Relaxed crystal structures

In2S3 (Cc), relaxed in HSE06+D3:
{"group": "Cc", "cell": {"a": 11.673, "b": 6.781, "c": 7.465, "beta": 122.19}, "sites": [["In", "4a", 0, 0.0754, 0], ["In", "4a", 0.3457, 0.0958, 0.013], ["S", "4a", 0.1418, 0.1074, 0.3993], ["S", "4a", 0.489, 0.0708, 0.4057], ["S", "4a", 0.7894, 0.0692, 0.407]]}

AlAsS4 (P21/c), relaxed in HSE06+D3:
{"group": "P2_1/c", "cell": {"a": 8.585, "b": 7.793, "c": 11.889, "beta": 136.15}, "sites": [["Al", "4e", 0.8693, 0.0269, 0.7552], ["As", "4e", 0.86, 0.2447, 0.0041], ["S", "4e", 0.7494, 0.2713, 0.774], ["S", "4e", 0.7158, 0.4752, 0.0018], ["S", "4e", 0.7786, 0.7683, 0.7804], ["S", "4e", 0.7552, 0.0093, 0.0311]]}

LiAs4S6I (P-31m), relaxed in HSE06+D3:
{"group": "P-31m", "cell": {"a": 5.915, "c": 9.511}, "sites": [["Li", "1a", 0, 0, 0], ["I", "1b", 0, 0, 0.5], ["As", "4h", "1/3", "2/3", 0.2996], ["S", "6k", 0.375, 0, 0.1664]]}

NaAs4S6Br (C2/m), relaxed in HSE06+D3:
{"group": "C2/m", "cell": {"a": 6.118, "b": 10.472, "c": 9.201, "beta": 99.48}, "sites": [["Na", "2a", 0, 0, 0], ["Br", "2c", 0, 0, 0.5], ["As", "8j", 0.1252, 0.3275, 0.3282], ["S", "4i", 0.4622, 0, 0.2108], ["S", "8j", 0.874, 0.2042, 0.1785]]}

GeAsS3Cl (P-3), relaxed in HSE06+D3:
{"group": "P-3", "cell": {"a": 6.046, "c": 9.303}, "sites": [["As", "2c", 0, 0, 0.2008], ["Ge", "2d", "1/3", "2/3", 0.2412], ["Cl", "2d", "1/3", "2/3", 0.0095], ["S", "6g", 0.3144, 0.3196, 0.3292]]}

GeAsS3Cl (C2/m), relaxed in HSE06+D3:
{"group": "C2/m", "cell": {"a": 6.043, "b": 10.601, "c": 19.95, "beta": 79.5}, "sites": [["As", "8j", 0.1481, 0.339, 0.0595], ["S", "4i", 0.4865, 0, 0.1243], ["S", "8j", 0.9377, 0.1838, 0.116], ["S", "4i", 1.0022, 0, 0.2741], ["S", "8j", 0.4955, 0.1643, 0.2799], ["Ge", "8j", 0.3107, 0.3349, 0.3209], ["Cl", "8j", 0.2549, 0.339, 0.429]]}

GeAsS3F (C2/m), relaxed in r2SCAN+rVV10:
{"group": "C2/m", "cell": {"a": 6.109, "b": 10.703, "c": 16.862, "beta": 80.92}, "sites": [["As", "8j", 0.1531, 0.3392, 0.0743], ["S", "4i", 0.5014, 0, 0.1518], ["S", "8j", 0.9459, 0.1853, 0.1412], ["S", "4i", 1.0225, 0, 0.3262], ["S", "8j", 0.5152, 0.1653, 0.3438], ["Ge", "8j", 0.3403, 0.3387, 0.3859], ["F", "8j", 0.2917, 0.3679, 0.488]]}

GeAsS3F (C2/m), relaxed in HSE06+D3:
{"group": "C2/m", "cell": {"a": 6.018, "b": 10.64, "c": 16.865, "beta": 79.8}, "sites": [["As", "8j", 0.1501, 0.3398, 0.0705], ["S", "4i", 0.492, 0, 0.1478], ["S", "8j", 0.9414, 0.1847, 0.1372], ["S", "4i", 0.005, 0, 0.3129], ["S", "8j", 0.4905, 0.1621, 0.3371], ["Ge", "8j", 0.3213, 0.3396, 0.3762], ["F", "8j", 0.2847, 0.3685, 0.4778]]}

Ge2As4S9F2 (C2/m), relaxed in HSE06+D3:
{"group": "C2/m", "cell": {"a": 5.997, "b": 10.56, "c": 24.745, "beta": 93.16}, "sites": [["As", "8j", 0.1959, 0.3405, 0.0473], ["S", "4i", 0.59, 0, 0.101], ["S", "8j", 0.0367, 0.1785, 0.0903], ["As", "8j", 0.8658, 0.3384, 0.2098], ["S", "4i", 0.2553, 0, 0.2612], ["S", "8j", 0.7003, 0.1832, 0.2551], ["S", "4i", 0.8818, 0, 0.3734], ["S", "8j", 0.3805, 0.1605, 0.3901], ["Ge", "8j", 0.2376, 0.3395, 0.4162], ["F", "8j", 0.2687, 0.3686, 0.4844]]}

Ge2As2S6ClF (P-1), relaxed in HSE06+D3:
{"group": "P-1", "cell": {"a": 6.016, "b": 6.049, "c": 18.7, "alpha": 76.18, "beta": 97.91, "gamma": 119.17}, "sites": [["As", "2i", 0.5267, 0.6335, 0.0642], ["As", "2i", 0.8531, 0.277, 0.0649], ["S", "2i", 0.5718, 0.9086, 0.1343], ["S", "2i", 0.2051, 0.2809, 0.1267], ["S", "2i", 0.8359, 0.5491, 0.125], ["S", "2i", 0.2006, 0.7886, 0.2913], ["S", "2i", 0.8757, 0.1169, 0.298], ["S", "2i", 0.5539, 0.4593, 0.3152], ["Ge", "2i", 0.1954, 0.4197, 0.3489], ["Ge", "2i", 0.5339, 0.0769, 0.3422], ["Cl", "2i", 0.1591, 0.348, 0.4641], ["F", "2i", 0.5282, -0.0362, 0.4355]]}

GeAsS3F (C2/m), relaxed in HSE06+D3:
{"group": "C2/m", "cell": {"a": 6.023, "b": 10.626, "c": 16.606, "beta": 86.14}, "sites": [["As", "8j", 0.172, 0.3393, 0.0705], ["S", "4i", 0.5357, 0, 0.1471], ["S", "8j", 0.9827, 0.1847, 0.1378], ["S", "4i", 0.1174, 0, 0.3135], ["S", "8j", 0.6188, 0.1618, 0.3369], ["Ge", "8j", 0.7613, 0.3395, 0.376], ["F", "8j", 0.7301, 0.3683, 0.4779]]}

Ge2As2S6ClF (P3), relaxed in HSE06+D3:
{"group": "P3", "cell": {"a": 6.026, "c": 9.247}, "sites": [["As", "1a", 0, 0, 0.198], ["As", "1a", 0, 0, 0.8005], ["Ge", "1b", "1/3", "2/3", 0.2388], ["Cl", "1b", "1/3", "2/3", 0.0055], ["Ge", "1c", "2/3", "1/3", 0.7565], ["F", "1c", "2/3", "1/3", 0.9446], ["S", "3d", 0.3176, 0.3196, 0.3263], ["S", "3d", 0.6825, 0.6809, 0.6716]]}

Ge2As2S6ClF (Cm), relaxed in HSE06+D3:
{"group": "Cm", "cell": {"a": 8.222, "b": 10.54, "c": 7.696, "beta": 113.88}, "sites": [["Ge", "2a", 0.247, 0, 0.249], ["Cl", "2a", 0.4929, 0, 0.4931], ["Ge", "2a", 0.0699, 0, 0.7731], ["F", "2a", 0.128, 0, 0.5808], ["As", "4b", 0.857, 0.1861, 0.0003], ["S", "2a", 0.3359, 0, 0.0106], ["S", "2a", 0.7311, 0, 0.0076], ["S", "4b", 0.121, 0.183, 0.2564], ["S", "4b", 0.9252, 0.1786, 0.7411]]}

Ge2As2S6ClF (P-1), relaxed in HSE06+D3:
{"group": "P-1", "cell": {"a": 6.016, "b": 6.004, "c": 17.779, "alpha": 88.36, "beta": 89.54, "gamma": 119.06}, "sites": [["As", "2i", 0.9643, 1.0053, 0.1043], ["Ge", "2i", 0.3026, 0.6599, 0.1263], ["Cl", "2i", 0.336, 0.6703, 0.0053], ["S", "2i", 0.2676, 0.3019, 0.175], ["S", "2i", 0.637, 0.9787, 0.175], ["S", "2i", 0.9594, 0.6684, 0.1654], ["S", "2i", 0.6132, 0.5751, 0.3419], ["S", "2i", 0.2391, 0.8954, 0.3476], ["S", "2i", 0.9258, 0.2155, 0.3674], ["As", "2i", 0.9048, 0.8554, 0.4186], ["Ge", "2i", 0.5705, 0.2183, 0.3938], ["F", "2i", 0.5336, 0.2409, 0.4907]]}
